Relaxed structures from a DFT study of Mn on Zr's site in ZrO2 (P21/c)

They can include metastable forms and reference structures, such as a clean host or a free molecule. Learned potentials proposed many of the starting structures, and made any amorphous part.

A periodic cell (MnO96Zr47, net moment 3 μB), relaxed in HSE06:
144
Lattice="-4.2653 -10.3944 -5.2491 4.2653 -10.3944 5.2491 -11.1837 5.1972 5.2491" pbc="T T T"
Zr -3.363 -10.185 -3.729
O -4.917 -9.061 -2.751
O -4.47 -11.727 -2.509
O -4.491 -6.528 -2.498
O -2.598 -14.674 -1.852
O -2.598 -9.491 -1.841
O -7.702 -9.44 -1.85
O -2.609 -4.286 -1.836
Zr -6.043 -10.602 -1.53
Zr -6.074 -5.413 -1.532
Zr -3.81 -13.209 -1.103
Zr -8.954 -8.025 -1.103
Zr -3.803 -8.006 -1.103
O -2.111 -17.281 -0.778
O -7.216 -12.096 -0.782
O -2.107 -12.08 -0.769
O -12.394 -6.927 -0.805
O -7.266 -6.876 -0.776
O -2.1 -6.894 -0.787
O -0.222 -19.533 -0.125
O -5.378 -14.326 -0.132
O -0.225 -14.326 -0.111
O -10.508 -9.157 -0.125
O -5.371 -9.106 -0.122
O -0.232 -9.131 -0.116
O -10.499 -3.946 -0.115
O -5.505 -3.868 -0.114
O -0.223 -3.931 -0.143
O -4.903 -11.646 0.127
O -10.08 -6.469 0.128
O -4.931 -6.408 0.114
O -5.045 -1.342 0.215
O -3.043 -13.901 0.778
O -8.189 -8.688 0.794
O -3.046 -8.695 0.795
O -13.335 -3.509 0.783
O -8.149 -3.479 0.77
O -3.063 -3.503 0.765
Mn -6.62 -2.468 0.834
Zr -1.357 -17.984 1.102
Zr -6.496 -12.769 1.087
Zr -1.353 -12.771 1.11
Zr -11.638 -7.589 1.094
Zr -6.487 -7.56 1.092
Zr -1.357 -7.555 1.11
Zr -11.645 -2.379 1.107
Zr -1.343 -2.373 1.09
Zr -4.26 -15.377 1.512
Zr 0.893 -15.37 1.533
Zr -9.4 -10.173 1.53
Zr -4.245 -10.171 1.53
Zr 0.9 -10.171 1.534
Zr -9.394 -4.984 1.536
Zr 0.899 -4.98 1.524
Zr -4.317 -4.902 1.536
Zr -4.283 0.175 1.557
O -2.557 -16.494 1.84
O -7.687 -11.281 1.837
O -12.843 -6.117 1.838
O -7.694 -6.079 1.833
O -2.572 -6.077 1.833
O -7.543 -1.062 1.756
O -2.534 -0.901 1.84
O -2.56 -11.319 1.886
O -5.848 -3.683 2.427
O -5.839 -14.263 2.496
O -0.675 -14.25 2.517
O -10.966 -9.055 2.509
O -0.681 -9.064 2.518
O -5.806 -9.04 2.502
O -10.974 -3.866 2.499
O -0.675 -3.86 2.49
O -5.817 1.356 2.501
O -5.363 -16.918 2.747
O -5.379 -6.487 2.746
O -0.227 -6.527 2.745
O -10.502 -1.343 2.737
O -10.519 -11.727 2.77
O -5.362 -11.731 2.75
O -0.221 -11.712 2.791
O -10.5 -6.521 2.75
O -5.186 -1.157 2.941
O -8.591 0.842 3.346
O -8.636 -14.703 3.413
O -3.511 -14.688 3.393
O -8.634 -9.492 3.417
O -3.496 -9.522 3.435
O 1.675 -9.484 3.4
O -8.655 -4.304 3.407
O -3.528 -4.29 3.407
Zr -6.939 -15.829 3.719
Zr -12.084 -10.615 3.734
Zr -6.935 -10.612 3.725
Zr -12.082 -5.413 3.729
Zr -6.943 -5.39 3.722
Zr -1.811 -5.414 3.702
Zr -6.876 -0.282 3.711
Zr -12.082 -0.215 3.714
Zr -1.78 -10.605 3.759
Zr -4.74 -13.236 4.126
Zr -4.697 -8.007 4.148
Zr -4.703 -2.77 4.127
Zr -9.816 2.333 4.116
Zr -9.841 -13.218 4.153
Zr 0.43 -13.204 4.173
Zr -9.835 -8.011 4.161
Zr 0.463 -8.022 4.16
Zr -9.843 -2.815 4.153
O -2.985 -12.155 4.5
O -8.127 -12.1 4.463
O 2.125 -12.069 4.476
O -8.124 -6.888 4.463
O -2.99 -6.904 4.454
O -8.137 -1.709 4.47
O -6.239 -9.15 5.127
O -1.099 -9.154 5.134
O -6.259 -3.938 5.111
O -10.958 -11.665 5.381
O -5.793 -11.685 5.365
O -10.958 -6.467 5.39
O -5.794 -6.473 5.373
O -0.665 -6.468 5.366
O -10.958 -1.262 5.369
O -5.824 -1.289 5.426
O -10.955 3.916 5.359
O -9.068 -8.704 6.033
O -3.905 -8.727 6.018
O 1.219 -8.708 6.029
O -9.081 -3.513 6.031
O -3.932 -3.49 6.038
O -9.062 1.664 5.998
Zr -2.217 -7.58 6.349
Zr -7.358 -7.59 6.351
Zr -7.385 -2.384 6.363
Zr -5.057 -10.235 6.748
Zr -5.124 -4.971 6.76
O -8.585 -11.299 7.09
O -8.58 -6.114 7.092
O -3.43 -6.108 7.082
O -8.591 -0.913 7.105
O -6.661 -9.094 7.729
O -6.696 -3.873 7.748
O -6.246 -6.554 7.993
Zr -7.812 -5.431 8.968

A periodic cell (MnO96Zr47, charge -1, net moment 4 μB), relaxed in HSE06:
144
Lattice="-4.2653 -10.3944 -5.2491 4.2653 -10.3944 5.2491 -11.1837 5.1972 5.2491" pbc="T T T"
Zr -3.384 -10.218 -3.767
O -4.937 -9.068 -2.772
O -4.499 -11.713 -2.459
O -4.471 -6.54 -2.506
O -2.6 -14.686 -1.84
O -7.755 -9.484 -1.841
O -2.609 -9.505 -1.846
O -2.611 -4.327 -1.838
Zr -6.055 -10.617 -1.518
Zr -6.028 -5.409 -1.528
Zr -3.814 -13.212 -1.103
Zr -8.951 -8.01 -1.099
Zr -3.8 -8.031 -1.116
O -2.103 -17.296 -0.796
O -7.259 -12.088 -0.776
O -2.1 -12.099 -0.786
O -12.397 -6.898 -0.79
O -7.247 -6.887 -0.784
O -2.098 -6.907 -0.793
O -0.237 -19.64 -0.208
O -5.377 -14.33 -0.121
O -0.217 -14.336 -0.125
O -10.515 -9.127 -0.125
O -5.374 -9.128 -0.128
O -0.234 -9.131 -0.125
O -0.227 -3.967 -0.122
O -10.528 -3.937 -0.124
O -5.376 -3.929 -0.124
O -4.928 -11.662 0.143
O -10.065 -6.463 0.122
O -4.916 -6.463 0.122
O -3.043 -13.896 0.786
O -8.187 -8.694 0.787
O -3.045 -8.702 0.783
O -13.37 -3.507 0.774
O -8.196 -3.501 0.785
O -3.045 -3.511 0.792
Zr -1.338 -17.999 1.081
Zr -6.498 -12.776 1.106
Zr -1.339 -12.777 1.105
Zr -11.644 -7.582 1.094
Zr -6.488 -7.572 1.099
Zr -1.345 -7.573 1.097
Zr -11.663 -2.385 1.083
Zr -6.487 -2.382 1.093
Zr -1.337 -2.345 1.07
Zr -4.237 -15.379 1.524
Zr 0.897 -15.379 1.524
Zr -9.401 -10.172 1.53
Zr -4.252 -10.174 1.529
Zr 0.882 -10.16 1.522
Zr -9.404 -4.978 1.527
Zr -4.251 -4.969 1.515
Zr 0.9 -4.968 1.519
Zr -4.251 0.218 1.525
O -2.531 -16.503 1.83
O -7.696 -11.29 1.844
O -2.548 -11.297 1.839
O -12.818 -6.091 1.837
O -7.698 -6.102 1.845
O -2.547 -6.1 1.834
O -7.697 -0.892 1.825
O -2.561 -0.897 1.855
O -5.811 -14.261 2.501
O -0.665 -14.262 2.489
O -10.964 -9.05 2.504
O -5.818 -9.06 2.504
O -0.664 -9.058 2.504
O -10.972 -3.858 2.499
O -5.82 -3.863 2.494
O -0.662 -3.861 2.504
O -5.822 1.339 2.498
O -5.358 -16.925 2.741
O -0.218 -11.72 2.745
O -0.216 -6.535 2.745
O -10.519 -1.326 2.745
O -5.371 -1.332 2.743
O -10.51 -11.69 2.752
O -5.369 -11.73 2.758
O -10.5 -6.526 2.755
O -5.37 -6.531 2.758
O -8.616 -14.685 3.402
O -3.481 -14.696 3.408
O -8.631 -9.48 3.419
O -3.488 -9.493 3.411
O 1.678 -9.501 3.403
O -8.637 -4.294 3.405
O -3.488 -4.295 3.406
O -8.647 0.915 3.404
Zr -6.935 -15.819 3.72
Zr -12.081 -10.614 3.721
Zr -6.943 -10.623 3.738
Zr -1.784 -10.621 3.727
Zr -12.092 -5.419 3.717
Zr -6.936 -5.416 3.728
Zr -1.781 -5.412 3.716
Zr -12.082 -0.223 3.727
Zr -6.952 -0.2 3.713
Zr -9.88 -13.256 4.131
Zr 0.468 -8.021 4.148
Zr -9.845 -2.815 4.145
Zr -4.694 -2.818 4.144
Zr -4.694 -13.218 4.151
Zr 0.528 -13.179 4.162
Zr -9.836 -8.007 4.16
Zr -4.698 -8.019 4.157
Zr -9.892 2.437 4.172
O -8.142 -1.692 4.442
O -8.149 -12.101 4.456
O -2.991 -12.096 4.459
O 2.195 -12.123 4.475
O -8.146 -6.872 4.498
O -2.991 -6.891 4.461
O -6.269 -9.127 5.14
O -1.115 -9.131 5.12
O -6.258 -3.934 5.1
O -10.963 -11.687 5.368
O -5.814 -11.663 5.375
O -0.659 -11.655 5.372
O -10.957 -6.462 5.378
O -5.81 -6.468 5.401
O -0.652 -6.464 5.365
O -10.954 -1.279 5.373
O -5.807 -1.257 5.368
O -10.829 3.783 5.526
O -3.927 -8.697 6.029
O 1.206 -8.689 6.032
O -9.082 -3.495 6.024
O -3.928 -3.502 6.027
O -9.046 1.662 6.024
O -9.087 -8.672 6.061
Zr -2.227 -7.572 6.343
Zr -7.373 -2.357 6.337
Zr -7.38 -7.551 6.394
Zr -5.139 -10.165 6.786
Zr -5.15 -4.967 6.787
O -8.576 -11.29 7.075
O -8.59 -6.059 7.118
O -3.438 -6.109 7.093
O -8.584 -0.903 7.091
O -6.646 -3.776 7.682
O -6.707 -9.028 7.762
O -6.323 -6.444 8.058
Mn -7.92 -5.31 8.753

A periodic cell (MnO96Zr47, charge -2, net moment 5 μB), relaxed in HSE06:
144
Lattice="-4.2653 -10.3944 -5.2491 4.2653 -10.3944 5.2491 -11.1837 5.1972 5.2491" pbc="T T T"
Zr -3.379 -10.186 -3.741
O -4.948 -9.069 -2.721
O -4.492 -11.718 -2.476
O -4.476 -6.547 -2.508
O -2.607 -14.684 -1.837
O -7.767 -9.501 -1.823
O -2.605 -9.499 -1.835
O -2.623 -4.339 -1.825
Zr -6.054 -10.615 -1.518
Zr -6.035 -5.41 -1.534
Zr -3.817 -13.209 -1.103
Zr -8.958 -8.012 -1.096
Zr -3.808 -8.025 -1.101
O -2.099 -17.285 -0.783
O -7.258 -12.101 -0.788
O -2.114 -12.088 -0.786
O -12.382 -6.907 -0.798
O -7.244 -6.902 -0.795
O -2.098 -6.915 -0.793
O -0.193 -19.483 -0.055
O -5.383 -14.318 -0.126
O -0.239 -14.321 -0.125
O -10.522 -9.133 -0.121
O -5.388 -9.13 -0.112
O -0.224 -9.13 -0.123
O -10.515 -3.937 -0.122
O -5.385 -3.933 -0.116
O -0.229 -3.95 -0.121
O -4.933 -11.657 0.134
O -10.062 -6.462 0.125
O -4.916 -6.462 0.114
O -3.053 -13.886 0.789
O -8.201 -8.682 0.799
O -3.063 -8.694 0.793
O -13.307 -3.526 0.785
O -8.2 -3.483 0.801
O -3.057 -3.505 0.815
Zr -1.322 -17.996 1.088
Zr -6.506 -12.783 1.101
Zr -1.338 -12.771 1.1
Zr -11.65 -7.576 1.094
Zr -6.49 -7.574 1.095
Zr -1.341 -7.584 1.101
Zr -11.644 -2.382 1.095
Zr -6.486 -2.375 1.097
Zr -1.338 -2.351 1.067
Zr -4.24 -15.374 1.526
Zr 0.9 -15.37 1.523
Zr -9.407 -10.175 1.534
Zr -4.259 -10.178 1.534
Zr -9.401 -4.977 1.527
Zr -4.253 -4.975 1.521
Zr 0.902 -4.966 1.518
Zr -4.25 0.227 1.526
Zr 0.936 -10.175 1.551
O -2.535 -16.477 1.833
O -7.692 -11.284 1.833
O -2.56 -11.3 1.839
O -12.825 -6.093 1.842
O -7.683 -6.078 1.818
O -2.545 -6.096 1.831
O -7.693 -0.882 1.825
O -2.552 -0.886 1.846
O -5.809 -14.254 2.503
O -0.672 -14.264 2.492
O -5.829 -9.058 2.506
O -0.741 -9.059 2.493
O -10.968 -9.045 2.505
O -10.964 -3.86 2.505
O -5.822 -3.862 2.504
O -0.668 -3.861 2.502
O -5.823 1.343 2.504
O -0.228 -11.732 2.743
O -10.499 -6.523 2.749
O -5.363 -6.537 2.734
O -0.214 -6.531 2.741
O -10.509 -1.333 2.748
O -5.372 -1.333 2.749
O -5.35 -16.926 2.751
O -10.51 -11.693 2.76
O -5.372 -11.73 2.755
O -8.619 -14.696 3.42
O -3.487 -14.696 3.424
O -8.645 -9.505 3.418
O -3.508 -9.511 3.424
O 1.573 -9.466 3.391
O -8.642 -4.309 3.419
O -3.499 -4.311 3.422
O -8.652 0.909 3.41
Zr -6.933 -15.812 3.72
Zr -12.085 -10.613 3.73
Zr -6.942 -10.619 3.735
Zr -1.778 -10.607 3.718
Zr -12.081 -5.417 3.726
Zr -6.931 -5.422 3.722
Zr -1.782 -5.414 3.718
Zr -12.081 -0.222 3.726
Zr -6.952 -0.208 3.719
Zr 0.461 -8.03 4.137
Zr -9.886 2.435 4.141
Zr -9.866 -13.243 4.155
Zr -4.688 -13.209 4.154
Zr 0.506 -13.19 4.166
Zr -9.84 -8.01 4.156
Zr -4.702 -8.015 4.154
Zr -9.839 -2.818 4.155
Zr -4.699 -2.825 4.159
O -8.115 -6.928 4.422
O -2.983 -6.909 4.446
O -8.132 -1.698 4.447
O 2.169 -12.161 4.481
O -8.136 -12.1 4.461
O -2.984 -12.098 4.46
O -6.258 -9.139 5.131
O -1.121 -9.128 5.131
O -6.271 -3.935 5.119
O -5.803 -6.455 5.341
O -5.802 -11.661 5.375
O -0.658 -11.651 5.375
O -10.949 -11.643 5.371
O -10.968 -6.47 5.362
O -0.673 -6.439 5.376
O -10.953 -1.269 5.371
O -5.805 -1.263 5.376
O -10.866 3.861 5.458
O -9.087 -8.703 6.037
O -3.937 -8.679 6.041
O -9.078 -3.474 6.032
O -3.937 -3.494 6.038
O -9.062 1.684 6.033
O 1.203 -8.675 6.056
Zr -2.227 -7.565 6.345
Zr -7.38 -7.542 6.373
Zr -7.366 -2.376 6.362
Zr -5.144 -10.16 6.785
Zr -5.17 -4.992 6.803
O -8.598 -6.107 6.99
O -8.577 -11.301 7.083
O -3.401 -6.072 7.072
O -8.577 -0.894 7.09
O -6.64 -3.789 7.726
O -6.734 -9.07 7.759
O -6.16 -6.565 7.93
Mn -7.864 -5.365 8.969

A periodic cell (MnO96Zr47, net moment 3 μB), relaxed in DD-r2SCAN (20.6% exact exchange):
144
Lattice="-4.2734 -10.3983 -5.2344 4.2734 -10.3983 5.2344 -11.1317 5.1992 5.2344" pbc="T T T"
Zr -3.371 -10.191 -3.717
O -4.923 -9.06 -2.736
O -4.462 -11.732 -2.507
O -4.484 -6.529 -2.496
O -2.616 -14.697 -1.826
O -7.704 -9.46 -1.825
O -2.617 -9.513 -1.816
O -2.628 -4.305 -1.81
Zr -6.033 -10.599 -1.524
Zr -6.065 -5.407 -1.525
Zr -3.808 -13.206 -1.098
Zr -8.938 -8.02 -1.098
Zr -3.802 -8.001 -1.098
O -2.095 -17.306 -0.793
O -7.188 -12.121 -0.798
O -2.092 -12.103 -0.783
O -12.347 -6.948 -0.82
O -7.235 -6.897 -0.79
O -2.085 -6.915 -0.801
O -0.232 -19.539 -0.117
O -5.375 -14.331 -0.124
O -0.235 -14.33 -0.103
O -10.488 -9.159 -0.117
O -5.367 -9.11 -0.114
O -0.243 -9.132 -0.108
O -10.478 -3.944 -0.106
O -5.502 -3.87 -0.103
O -0.233 -3.931 -0.134
O -4.887 -11.646 0.122
O -10.046 -6.465 0.124
O -4.912 -6.407 0.11
O -5.026 -1.342 0.213
O -3.051 -13.882 0.796
O -8.183 -8.666 0.813
O -3.054 -8.674 0.814
O -13.313 -3.486 0.801
O -8.134 -3.461 0.784
O -3.067 -3.482 0.783
Mn -6.598 -2.471 0.837
Zr -1.35 -17.993 1.101
Zr -6.477 -12.777 1.086
Zr -1.346 -12.779 1.109
Zr -11.601 -7.594 1.093
Zr -6.467 -7.565 1.091
Zr -1.351 -7.561 1.109
Zr -11.609 -2.381 1.106
Zr -1.336 -2.377 1.088
Zr -4.247 -15.385 1.509
Zr 0.892 -15.377 1.53
Zr -9.372 -10.179 1.528
Zr -4.233 -10.178 1.527
Zr 0.898 -10.178 1.533
Zr -9.364 -4.987 1.533
Zr 0.898 -4.984 1.522
Zr -4.302 -4.908 1.532
Zr -4.267 0.174 1.551
O -7.51 -1.049 1.739
O -2.529 -16.476 1.818
O -7.645 -11.26 1.815
O -12.787 -6.095 1.816
O -7.652 -6.055 1.81
O -2.547 -6.056 1.811
O -2.508 -0.877 1.817
O -2.535 -11.301 1.866
O -5.836 -3.678 2.426
O -5.823 -14.264 2.497
O -0.674 -14.25 2.519
O -10.936 -9.053 2.51
O -0.681 -9.063 2.519
O -5.791 -9.041 2.503
O -10.943 -3.862 2.5
O -0.675 -3.857 2.491
O -5.801 1.358 2.502
O -5.333 -16.925 2.735
O -5.332 -11.736 2.738
O -10.456 -6.523 2.738
O -5.349 -6.491 2.734
O -0.213 -6.528 2.734
O -10.459 -1.342 2.726
O -10.474 -11.73 2.757
O -0.207 -11.715 2.78
O -5.162 -1.161 2.924
O -8.617 -14.728 3.425
O -3.506 -14.712 3.403
O -8.616 -9.515 3.429
O -3.494 -9.546 3.447
O 1.665 -9.506 3.412
O -8.635 -4.322 3.417
O -3.528 -4.313 3.419
O -8.569 0.829 3.353
Zr -6.906 -15.826 3.711
Zr -12.037 -10.61 3.726
Zr -6.902 -10.607 3.716
Zr -12.035 -5.407 3.72
Zr -6.909 -5.382 3.711
Zr -1.795 -5.408 3.695
Zr -6.845 -0.276 3.703
Zr -12.036 -0.207 3.706
Zr -1.765 -10.603 3.753
Zr -9.802 -13.215 4.143
Zr -4.713 -13.233 4.117
Zr -4.672 -8.002 4.137
Zr 0.473 -8.016 4.149
Zr -9.804 -2.808 4.144
Zr -4.679 -2.764 4.117
Zr -9.776 2.344 4.106
Zr 0.439 -13.201 4.165
Zr -9.794 -8.005 4.15
O -8.073 -12.124 4.432
O 2.148 -12.092 4.447
O -8.07 -6.907 4.432
O -2.951 -6.928 4.424
O -8.088 -1.723 4.447
O -2.947 -12.177 4.477
O -6.212 -9.152 5.12
O -1.086 -9.158 5.127
O -6.233 -3.938 5.105
O -5.752 -11.684 5.346
O -0.639 -6.466 5.347
O -10.897 3.922 5.338
O -10.901 -11.664 5.362
O -10.903 -6.464 5.371
O -5.753 -6.469 5.352
O -10.903 -1.257 5.35
O -5.783 -1.285 5.406
O -9.037 -8.682 6.036
O -3.888 -8.708 6.021
O 1.219 -8.686 6.033
O -9.052 -3.489 6.035
O -3.917 -3.467 6.042
O -9.031 1.688 6.001
Zr -7.314 -7.595 6.334
Zr -2.188 -7.586 6.334
Zr -7.341 -2.387 6.347
Zr -5.02 -10.241 6.732
Zr -5.089 -4.976 6.743
O -3.38 -6.086 7.045
O -8.521 -11.279 7.053
O -8.516 -6.092 7.056
O -8.527 -0.889 7.071
O -6.623 -9.092 7.716
O -6.657 -3.869 7.734
O -6.193 -6.555 7.965
Zr -7.757 -5.425 8.945

A periodic cell (MnO96Zr47, charge -1, net moment 4 μB), relaxed in DD-r2SCAN (20.6% exact exchange):
144
Lattice="-4.2734 -10.3983 -5.2344 4.2734 -10.3983 5.2344 -11.1317 5.1992 5.2344" pbc="T T T"
Zr -3.392 -10.222 -3.753
O -4.943 -9.07 -2.75
O -4.489 -11.72 -2.458
O -4.461 -6.546 -2.505
O -2.619 -14.717 -1.811
O -7.759 -9.513 -1.812
O -2.627 -9.531 -1.818
O -2.628 -4.351 -1.811
Zr -6.043 -10.616 -1.511
Zr -6.017 -5.407 -1.524
Zr -3.81 -13.212 -1.098
Zr -8.932 -8.009 -1.095
Zr -3.796 -8.027 -1.109
O -2.081 -17.329 -0.814
O -7.225 -12.117 -0.792
O -2.082 -12.128 -0.804
O -12.35 -6.924 -0.807
O -7.213 -6.914 -0.802
O -2.078 -6.933 -0.809
O -0.246 -19.635 -0.186
O -5.37 -14.338 -0.113
O -0.227 -14.341 -0.117
O -10.494 -9.133 -0.117
O -5.368 -9.134 -0.117
O -0.243 -9.136 -0.117
O -0.235 -3.968 -0.113
O -10.506 -3.94 -0.116
O -5.369 -3.933 -0.117
O -4.907 -11.665 0.137
O -10.03 -6.463 0.115
O -4.894 -6.463 0.117
O -3.05 -13.876 0.807
O -8.179 -8.673 0.807
O -3.05 -8.681 0.804
O -13.345 -3.484 0.796
O -8.187 -3.479 0.804
O -3.051 -3.484 0.809
Zr -1.325 -18.016 1.078
Zr -6.475 -12.788 1.105
Zr -1.33 -12.787 1.102
Zr -11.606 -7.589 1.092
Zr -6.464 -7.58 1.098
Zr -1.334 -7.582 1.096
Zr -11.625 -2.39 1.083
Zr -6.463 -2.388 1.091
Zr -1.327 -2.348 1.068
Zr -4.219 -15.391 1.521
Zr 0.898 -15.39 1.521
Zr -9.37 -10.182 1.527
Zr -4.237 -10.184 1.527
Zr 0.886 -10.172 1.517
Zr -9.373 -4.985 1.523
Zr -4.234 -4.975 1.512
Zr 0.9 -4.976 1.516
Zr -4.235 0.213 1.523
O -2.5 -16.486 1.804
O -7.65 -11.272 1.82
O -2.517 -11.276 1.815
O -12.761 -6.07 1.813
O -7.652 -6.079 1.819
O -2.514 -6.077 1.809
O -7.651 -0.869 1.801
O -2.531 -0.875 1.833
O -5.793 -14.265 2.501
O -0.661 -14.264 2.491
O -10.932 -9.053 2.505
O -5.801 -9.061 2.507
O -0.656 -9.061 2.507
O -10.938 -3.858 2.5
O -5.802 -3.863 2.496
O -0.659 -3.859 2.503
O -5.803 1.342 2.498
O -5.326 -16.934 2.728
O -10.463 -11.7 2.739
O -5.336 -11.737 2.745
O -0.2 -11.727 2.732
O -10.454 -6.532 2.74
O -5.336 -6.535 2.746
O -0.197 -6.54 2.733
O -10.471 -1.329 2.733
O -5.338 -1.335 2.731
O -8.597 -14.712 3.415
O -3.475 -14.726 3.42
O -8.612 -9.509 3.43
O -3.482 -9.519 3.424
O 1.678 -9.535 3.416
O -8.618 -4.32 3.418
O -3.481 -4.319 3.417
O -8.626 0.892 3.417
Zr -6.901 -15.819 3.71
Zr -12.032 -10.613 3.712
Zr -6.908 -10.623 3.729
Zr -1.763 -10.62 3.718
Zr -12.043 -5.415 3.707
Zr -6.901 -5.413 3.72
Zr -1.76 -5.41 3.707
Zr -12.032 -0.217 3.718
Zr -6.917 -0.197 3.705
Zr -9.839 -13.254 4.124
Zr -4.666 -13.218 4.14
Zr 0.54 -13.179 4.149
Zr -9.795 -8.006 4.147
Zr -4.672 -8.016 4.148
Zr 0.484 -8.022 4.138
Zr -9.803 -2.811 4.135
Zr -4.667 -2.815 4.136
Zr -9.848 2.441 4.161
O -8.093 -12.128 4.426
O -2.949 -12.124 4.428
O 2.225 -12.143 4.438
O -2.95 -6.916 4.43
O -8.085 -1.718 4.412
O -8.087 -6.904 4.46
O -6.24 -9.134 5.133
O -1.099 -9.137 5.114
O -6.23 -3.938 5.098
O -10.904 -11.684 5.348
O -0.621 -6.466 5.344
O -5.763 -1.257 5.348
O -5.769 -11.666 5.355
O -0.63 -11.658 5.351
O -10.899 -6.462 5.355
O -5.767 -6.47 5.384
O -10.896 -1.275 5.353
O -10.777 3.797 5.499
O -3.91 -8.678 6.033
O 1.21 -8.67 6.038
O -9.052 -3.471 6.03
O -3.913 -3.482 6.033
O -9.015 1.686 6.03
O -9.057 -8.654 6.063
Zr -2.196 -7.58 6.327
Zr -7.328 -2.366 6.323
Zr -7.338 -7.56 6.376
Zr -5.1 -10.175 6.768
Zr -5.117 -4.974 6.775
O -8.507 -11.269 7.036
O -3.389 -6.09 7.056
O -8.525 -6.041 7.064
O -8.516 -0.88 7.053
O -6.665 -9.03 7.747
O -6.615 -3.782 7.677
O -6.277 -6.445 8.038
Mn -7.864 -5.319 8.733

A periodic cell (MnO96Zr47, charge -2, net moment 5 μB), relaxed in DD-r2SCAN (20.6% exact exchange):
144
Lattice="-4.2734 -10.3983 -5.2344 4.2734 -10.3983 5.2344 -11.1317 5.1992 5.2344" pbc="T T T"
Zr -3.384 -10.196 -3.732
O -4.951 -9.071 -2.708
O -4.48 -11.725 -2.478
O -4.465 -6.553 -2.508
O -2.624 -14.717 -1.809
O -7.769 -9.532 -1.796
O -2.622 -9.529 -1.807
O -2.641 -4.368 -1.796
Zr -6.04 -10.616 -1.514
Zr -6.022 -5.408 -1.529
Zr -3.81 -13.21 -1.1
Zr -8.936 -8.011 -1.093
Zr -3.801 -8.024 -1.098
O -2.077 -17.319 -0.803
O -7.221 -12.132 -0.807
O -2.091 -12.119 -0.806
O -12.331 -6.936 -0.817
O -7.207 -6.931 -0.814
O -2.076 -6.945 -0.814
O -0.199 -19.495 -0.052
O -5.375 -14.327 -0.12
O -0.244 -14.331 -0.118
O -10.498 -9.14 -0.114
O -5.379 -9.138 -0.105
O -0.23 -9.137 -0.116
O -0.234 -3.955 -0.113
O -10.491 -3.941 -0.116
O -5.377 -3.938 -0.11
O -4.909 -11.661 0.126
O -10.024 -6.463 0.118
O -4.893 -6.463 0.107
O -3.058 -13.867 0.808
O -8.191 -8.66 0.819
O -3.068 -8.673 0.813
O -13.284 -3.501 0.806
O -8.19 -3.46 0.82
O -3.064 -3.476 0.834
Zr -1.313 -18.009 1.085
Zr -6.48 -12.794 1.098
Zr -1.326 -12.781 1.097
Zr -11.61 -7.585 1.092
Zr -6.464 -7.583 1.093
Zr -1.33 -7.593 1.097
Zr -11.603 -2.388 1.092
Zr -6.46 -2.383 1.094
Zr -1.327 -2.356 1.061
Zr -4.222 -15.386 1.521
Zr 0.903 -15.383 1.519
Zr -9.374 -10.185 1.529
Zr -4.241 -10.188 1.53
Zr 0.942 -10.185 1.547
Zr -9.368 -4.985 1.523
Zr -4.234 -4.982 1.516
Zr 0.904 -4.975 1.515
Zr -4.232 0.221 1.521
O -2.502 -16.459 1.806
O -7.643 -11.263 1.805
O -2.527 -11.28 1.812
O -12.763 -6.071 1.815
O -7.634 -6.055 1.792
O -2.51 -6.072 1.803
O -7.644 -0.859 1.798
O -2.518 -0.862 1.819
O -5.789 -14.259 2.502
O -0.665 -14.267 2.492
O -5.809 -9.06 2.506
O -0.734 -9.059 2.493
O -10.933 -9.048 2.505
O -10.928 -3.861 2.504
O -5.802 -3.862 2.504
O -0.663 -3.86 2.5
O -5.803 1.345 2.503
O -5.316 -16.936 2.736
O -10.461 -11.702 2.745
O -5.337 -11.738 2.74
O -0.208 -11.739 2.728
O -10.451 -6.53 2.734
O -5.328 -6.542 2.72
O -0.193 -6.537 2.727
O -10.46 -1.337 2.734
O -5.336 -1.337 2.734
O -8.597 -14.727 3.431
O -3.481 -14.728 3.436
O -8.625 -9.536 3.43
O -3.501 -9.541 3.435
O 1.564 -9.503 3.406
O -8.621 -4.338 3.433
O -3.492 -4.339 3.433
O -8.628 0.883 3.421
Zr -6.896 -15.814 3.709
Zr -12.033 -10.613 3.719
Zr -6.905 -10.619 3.725
Zr -1.755 -10.607 3.707
Zr -12.029 -5.415 3.716
Zr -6.895 -5.42 3.713
Zr -1.759 -5.412 3.707
Zr -12.03 -0.217 3.716
Zr -6.913 -0.205 3.709
Zr -9.823 -13.243 4.144
Zr -4.659 -13.21 4.142
Zr -9.795 -8.009 4.144
Zr -4.672 -8.014 4.142
Zr 0.478 -8.032 4.125
Zr -9.795 -2.814 4.144
Zr -4.669 -2.822 4.147
Zr -9.84 2.437 4.129
Zr 0.521 -13.19 4.152
O 2.204 -12.192 4.44
O -8.076 -12.13 4.426
O -2.939 -12.129 4.426
O -8.053 -6.96 4.386
O -2.938 -6.937 4.412
O -8.071 -1.726 4.412
O -6.226 -9.145 5.123
O -1.105 -9.135 5.124
O -6.239 -3.94 5.112
O -10.888 -11.647 5.349
O -10.906 -6.471 5.341
O -5.756 -6.456 5.321
O -10.893 -1.268 5.348
O -5.755 -11.664 5.353
O -0.627 -11.654 5.352
O -0.641 -6.441 5.354
O -5.758 -1.263 5.355
O -10.809 3.869 5.431
O -9.055 -8.679 6.044
O -3.919 -8.659 6.044
O -3.919 -3.472 6.042
O -9.049 -3.446 6.039
O -9.028 1.708 6.039
O 1.205 -8.654 6.061
Zr -2.194 -7.573 6.327
Zr -7.318 -2.385 6.345
Zr -7.33 -7.552 6.355
Zr -5.102 -10.17 6.765
Zr -5.131 -4.999 6.785
O -8.518 -6.077 6.942
O -8.506 -11.279 7.041
O -3.348 -6.052 7.031
O -8.506 -0.869 7.048
O -6.689 -9.073 7.744
O -6.601 -3.794 7.714
O -6.107 -6.572 7.905
Mn -7.798 -5.365 8.943
